Relaxed structures from a DFT study of H2O adsorbed on bare TaC(100)

They can include metastable forms and reference structures, such as a clean host or a free molecule. Learned potentials proposed many of the starting structures, and made any amorphous part.

A slab (C52H2OTa52), relaxed in r2SCAN+rVV10 with the first 52 atoms held:
107
Lattice="11.3545 0 0 0 11.3545 0 0 0 24" pbc="T T F"
C 0 0 5
Ta 2.184 0.437 5
C 4.367 0.873 5
Ta 6.551 1.31 5
C 8.734 1.747 5
Ta 10.918 2.184 5
C 1.747 2.62 5
Ta 3.93 3.057 5
C 6.114 3.494 5
Ta 8.298 3.93 5
C 10.481 4.367 5
Ta 1.31 4.804 5
C 3.494 5.241 5
Ta 5.677 5.677 5
C 7.861 6.114 5
Ta 10.044 6.551 5
C 0.873 6.987 5
Ta 3.057 7.424 5
C 5.241 7.861 5
Ta 7.424 8.298 5
C 9.608 8.734 5
Ta 0.437 9.171 5
C 2.62 9.608 5
Ta 4.804 10.044 5
C 6.987 10.481 5
Ta 9.171 10.918 5
Ta 0 0 7.227
C 2.184 0.437 7.227
Ta 4.367 0.873 7.227
C 6.551 1.31 7.227
Ta 8.734 1.747 7.227
C 10.918 2.184 7.227
Ta 1.747 2.62 7.227
C 3.93 3.057 7.227
Ta 6.114 3.494 7.227
C 8.298 3.93 7.227
Ta 10.481 4.367 7.227
C 1.31 4.804 7.227
Ta 3.494 5.241 7.227
C 5.677 5.677 7.227
Ta 7.861 6.114 7.227
C 10.044 6.551 7.227
Ta 0.873 6.987 7.227
C 3.057 7.424 7.227
Ta 5.241 7.861 7.227
C 7.424 8.298 7.227
Ta 9.608 8.734 7.227
C 0.437 9.171 7.227
Ta 2.62 9.608 7.227
C 4.804 10.044 7.227
Ta 6.987 10.481 7.227
C 9.171 10.918 7.227
C 0 0 9.444
Ta 2.153 0.429 9.405
Ta 6.553 1.31 9.382
Ta 10.925 2.154 9.404
Ta 3.935 3.059 9.388
Ta 8.295 3.934 9.388
Ta 1.31 4.803 9.381
Ta 5.678 5.677 9.386
Ta 10.045 6.552 9.383
Ta 3.059 7.42 9.388
Ta 7.42 8.296 9.387
Ta 0.43 9.201 9.405
Ta 4.803 10.045 9.383
Ta 9.201 10.925 9.404
C 4.362 0.872 9.48
C 8.734 1.75 9.476
C 1.75 2.621 9.477
C 6.115 3.492 9.475
C 10.483 4.362 9.476
C 3.493 5.24 9.475
C 7.863 6.114 9.475
C 0.872 6.993 9.479
C 5.24 7.862 9.475
C 9.605 8.734 9.477
C 2.62 9.605 9.476
C 6.993 10.483 9.476
Ta 4.371 0.873 11.54
Ta 8.727 1.754 11.537
Ta 1.755 2.63 11.536
Ta 6.111 3.494 11.537
Ta 10.482 4.366 11.537
Ta 3.495 5.245 11.537
Ta 7.861 6.11 11.537
Ta 0.873 6.984 11.54
Ta 5.245 7.861 11.537
Ta 9.6 8.726 11.537
Ta 2.629 9.6 11.535
Ta 6.988 10.482 11.537
Ta 11.343 0.008 11.591
C 2.193 0.44 11.723
C 6.55 1.311 11.718
C 10.916 2.192 11.715
C 3.932 3.058 11.716
C 8.298 3.931 11.717
C 1.312 4.805 11.719
C 5.678 5.677 11.72
C 10.043 6.549 11.716
C 3.058 7.423 11.717
C 7.423 8.297 11.717
C 0.438 9.162 11.724
C 4.805 10.043 11.717
C 9.163 10.916 11.715
O 0.109 11.29 13.927
H 0.997 0.281 14.1
H 0.165 10.34 14.107

A slab (C52H2OTa52), relaxed in rev-vdW-DF2 with the first 52 atoms held:
107
Lattice="11.3795 0 0 0 11.3795 0 0 0 24.0528" pbc="T T F"
C 0 0 5.011
Ta 2.189 0.438 5.011
C 4.377 0.875 5.011
Ta 6.565 1.313 5.011
C 8.753 1.751 5.011
Ta 10.942 2.189 5.011
C 1.751 2.626 5.011
Ta 3.939 3.064 5.011
C 6.128 3.502 5.011
Ta 8.316 3.939 5.011
C 10.504 4.377 5.011
Ta 1.313 4.815 5.011
C 3.502 5.253 5.011
Ta 5.69 5.69 5.011
C 7.878 6.128 5.011
Ta 10.066 6.565 5.011
C 0.875 7.002 5.011
Ta 3.064 7.44 5.011
C 5.253 7.878 5.011
Ta 7.44 8.316 5.011
C 9.629 8.753 5.011
Ta 0.438 9.191 5.011
C 2.626 9.629 5.011
Ta 4.815 10.066 5.011
C 7.002 10.504 5.011
Ta 9.191 10.942 5.011
Ta 0 0 7.243
C 2.189 0.438 7.243
Ta 4.377 0.875 7.243
C 6.565 1.313 7.243
Ta 8.753 1.751 7.243
C 10.942 2.189 7.243
Ta 1.751 2.626 7.243
C 3.939 3.064 7.243
Ta 6.128 3.502 7.243
C 8.316 3.939 7.243
Ta 10.504 4.377 7.243
C 1.313 4.815 7.243
Ta 3.502 5.253 7.243
C 5.69 5.69 7.243
Ta 7.878 6.128 7.243
C 10.066 6.565 7.243
Ta 0.875 7.002 7.243
C 3.064 7.44 7.243
Ta 5.253 7.878 7.243
C 7.44 8.316 7.243
Ta 9.629 8.753 7.243
C 0.438 9.191 7.243
Ta 2.626 9.629 7.243
C 4.815 10.066 7.243
Ta 7.002 10.504 7.243
C 9.191 10.942 7.243
Ta 2.163 0.431 9.427
Ta 6.565 1.312 9.406
Ta 10.948 2.163 9.427
Ta 3.942 3.065 9.412
Ta 8.314 3.942 9.412
Ta 1.312 4.814 9.408
Ta 5.69 5.69 9.41
Ta 10.067 6.566 9.407
Ta 3.065 7.438 9.411
Ta 7.438 8.314 9.412
Ta 0.432 9.216 9.425
Ta 4.814 10.067 9.408
Ta 9.217 10.948 9.426
C 0 0 9.466
C 4.371 0.874 9.499
C 8.753 1.753 9.498
C 1.753 2.626 9.497
C 6.128 3.501 9.495
C 10.506 4.371 9.5
C 3.5 5.252 9.495
C 7.879 6.128 9.496
C 0.874 7.008 9.496
C 5.252 7.879 9.495
C 9.627 8.753 9.497
C 2.626 9.627 9.498
C 7.008 10.506 9.496
Ta 4.38 0.875 11.569
Ta 8.745 1.758 11.566
Ta 1.758 2.635 11.564
Ta 6.124 3.503 11.566
Ta 10.505 4.38 11.569
Ta 3.502 5.256 11.566
Ta 7.877 6.124 11.566
Ta 0.875 7.003 11.566
Ta 5.256 7.878 11.566
Ta 9.623 8.746 11.567
Ta 2.634 9.622 11.566
Ta 7.003 10.505 11.566
Ta 11.373 11.37 11.617
C 2.197 0.438 11.746
C 6.564 1.314 11.742
C 10.939 2.197 11.746
C 3.94 3.065 11.74
C 8.315 3.941 11.74
C 1.315 4.816 11.74
C 5.69 5.69 11.743
C 10.066 6.564 11.741
C 3.064 7.44 11.74
C 7.44 8.316 11.74
C 0.439 9.184 11.737
C 4.816 10.065 11.74
C 9.184 10.94 11.738
O 0.08 0.108 13.97
H 1.042 0.161 14.146
H 11.115 1.005 14.158

A slab (C52H2OTa52), relaxed in vdW-DF2 with the first 52 atoms held:
107
Lattice="11.6168 0 0 0 11.6168 0 0 0 24.5544" pbc="T T F"
C 0 0 5.115
Ta 2.235 0.447 5.115
C 4.468 0.893 5.115
Ta 6.702 1.34 5.115
C 8.936 1.787 5.115
Ta 11.17 2.235 5.115
C 1.787 2.68 5.115
Ta 4.021 3.128 5.115
C 6.255 3.575 5.115
Ta 8.49 4.021 5.115
C 10.723 4.468 5.115
Ta 1.34 4.915 5.115
C 3.575 5.362 5.115
Ta 5.808 5.808 5.115
C 8.043 6.255 5.115
Ta 10.276 6.702 5.115
C 0.893 7.148 5.115
Ta 3.128 7.596 5.115
C 5.362 8.043 5.115
Ta 7.596 8.49 5.115
C 9.83 8.936 5.115
Ta 0.447 9.383 5.115
C 2.68 9.83 5.115
Ta 4.915 10.276 5.115
C 7.148 10.723 5.115
Ta 9.383 11.17 5.115
Ta 0 0 7.394
C 2.235 0.447 7.394
Ta 4.468 0.893 7.394
C 6.702 1.34 7.394
Ta 8.936 1.787 7.394
C 11.17 2.235 7.394
Ta 1.787 2.68 7.394
C 4.021 3.128 7.394
Ta 6.255 3.575 7.394
C 8.49 4.021 7.394
Ta 10.723 4.468 7.394
C 1.34 4.915 7.394
Ta 3.575 5.362 7.394
C 5.808 5.808 7.394
Ta 8.043 6.255 7.394
C 10.276 6.702 7.394
Ta 0.893 7.148 7.394
C 3.128 7.596 7.394
Ta 5.362 8.043 7.394
C 7.596 8.49 7.394
Ta 9.83 8.936 7.394
C 0.447 9.383 7.394
Ta 2.68 9.83 7.394
C 4.915 10.276 7.394
Ta 7.148 10.723 7.394
C 9.383 11.17 7.394
Ta 2.2 0.437 9.615
Ta 6.701 1.339 9.589
Ta 11.179 2.2 9.615
Ta 4.027 3.129 9.597
Ta 8.487 4.027 9.597
Ta 1.338 4.915 9.591
Ta 5.808 5.809 9.594
Ta 10.278 6.701 9.59
Ta 3.13 7.591 9.596
Ta 7.59 8.487 9.596
Ta 0.439 9.416 9.614
Ta 4.915 10.278 9.591
Ta 9.416 11.18 9.614
C 0 0 9.678
C 4.462 0.892 9.718
C 8.934 1.791 9.718
C 1.79 2.682 9.717
C 6.255 3.573 9.715
C 10.725 4.462 9.718
C 3.572 5.361 9.715
C 8.044 6.256 9.716
C 0.892 7.155 9.715
C 5.361 8.044 9.716
C 9.826 8.934 9.716
C 2.682 9.826 9.718
C 7.155 10.725 9.716
Ta 4.47 0.891 11.816
Ta 8.924 1.798 11.815
Ta 1.797 2.691 11.813
Ta 6.247 3.576 11.815
Ta 10.726 4.47 11.817
Ta 3.574 5.369 11.815
Ta 8.042 6.249 11.815
Ta 0.891 7.151 11.814
Ta 5.369 8.043 11.815
Ta 9.82 8.925 11.813
Ta 2.693 9.82 11.815
Ta 7.152 10.726 11.814
Ta 11.61 11.607 11.862
C 2.244 0.447 11.988
C 6.701 1.342 11.987
C 11.165 2.243 11.988
C 4.021 3.128 11.984
C 8.488 4.022 11.984
C 1.342 4.915 11.985
C 5.809 5.809 11.988
C 10.276 6.701 11.986
C 3.128 7.595 11.984
C 7.595 8.489 11.984
C 0.448 9.376 11.979
C 4.916 10.275 11.986
C 9.376 11.167 11.979
O 0.039 0.064 14.294
H 0.976 0.058 14.565
H 11.309 0.935 14.562

A slab (C52H2OTa52), relaxed in RPBE with the first 52 atoms held:
107
Lattice="11.4601 0 0 0 11.4601 0 0 0 24.2232" pbc="T T F"
C 0 0 5.047
Ta 2.204 0.441 5.047
C 4.408 0.881 5.047
Ta 6.612 1.322 5.047
C 8.815 1.763 5.047
Ta 11.02 2.204 5.047
C 1.763 2.644 5.047
Ta 3.966 3.085 5.047
C 6.171 3.526 5.047
Ta 8.375 3.966 5.047
C 10.579 4.408 5.047
Ta 1.322 4.849 5.047
C 3.526 5.29 5.047
Ta 5.73 5.73 5.047
C 7.934 6.171 5.047
Ta 10.137 6.612 5.047
C 0.881 7.052 5.047
Ta 3.085 7.493 5.047
C 5.29 7.934 5.047
Ta 7.493 8.375 5.047
C 9.697 8.815 5.047
Ta 0.441 9.256 5.047
C 2.644 9.697 5.047
Ta 4.849 10.137 5.047
C 7.052 10.579 5.047
Ta 9.256 11.02 5.047
Ta 0 0 7.294
C 2.204 0.441 7.294
Ta 4.408 0.881 7.294
C 6.612 1.322 7.294
Ta 8.815 1.763 7.294
C 11.02 2.204 7.294
Ta 1.763 2.644 7.294
C 3.966 3.085 7.294
Ta 6.171 3.526 7.294
C 8.375 3.966 7.294
Ta 10.579 4.408 7.294
C 1.322 4.849 7.294
Ta 3.526 5.29 7.294
C 5.73 5.73 7.294
Ta 7.934 6.171 7.294
C 10.137 6.612 7.294
Ta 0.881 7.052 7.294
C 3.085 7.493 7.294
Ta 5.29 7.934 7.294
C 7.493 8.375 7.294
Ta 9.697 8.815 7.294
C 0.441 9.256 7.294
Ta 2.644 9.697 7.294
C 4.849 10.137 7.294
Ta 7.052 10.579 7.294
C 9.256 11.02 7.294
C 0 0 9.539
Ta 2.179 0.435 9.495
Ta 6.613 1.323 9.474
Ta 11.025 2.179 9.495
Ta 3.97 3.087 9.479
Ta 8.373 3.97 9.479
Ta 1.322 4.847 9.475
Ta 5.73 5.731 9.478
Ta 10.138 6.614 9.475
Ta 3.087 7.49 9.479
Ta 7.491 8.373 9.479
Ta 0.435 9.281 9.493
Ta 4.848 10.138 9.475
Ta 9.281 11.025 9.493
C 4.403 0.88 9.56
C 8.816 1.765 9.559
C 1.765 2.644 9.559
C 6.171 3.526 9.557
C 10.58 4.403 9.561
C 3.525 5.289 9.557
C 7.935 6.171 9.557
C 0.88 7.057 9.558
C 5.289 7.935 9.557
C 9.695 8.816 9.558
C 2.645 9.695 9.56
C 7.057 10.58 9.558
Ta 4.412 0.881 11.642
Ta 8.806 1.77 11.64
Ta 1.771 2.654 11.639
Ta 6.167 3.528 11.641
Ta 10.579 4.412 11.642
Ta 3.527 5.294 11.64
Ta 7.933 6.168 11.641
Ta 0.881 7.053 11.64
Ta 5.293 7.934 11.641
Ta 9.691 8.808 11.641
Ta 2.653 9.689 11.641
Ta 7.053 10.579 11.64
Ta 11.455 11.451 11.695
C 2.213 0.442 11.838
C 6.611 1.323 11.834
C 11.016 2.213 11.837
C 3.968 3.086 11.832
C 8.374 3.969 11.832
C 1.324 4.849 11.832
C 5.73 5.73 11.834
C 10.137 6.611 11.833
C 3.086 7.492 11.832
C 7.492 8.375 11.832
C 0.442 9.248 11.826
C 4.85 10.136 11.832
C 9.249 11.018 11.826
O 0.059 0.109 14.153
H 1.017 0.191 14.318
H 11.17 1.007 14.303
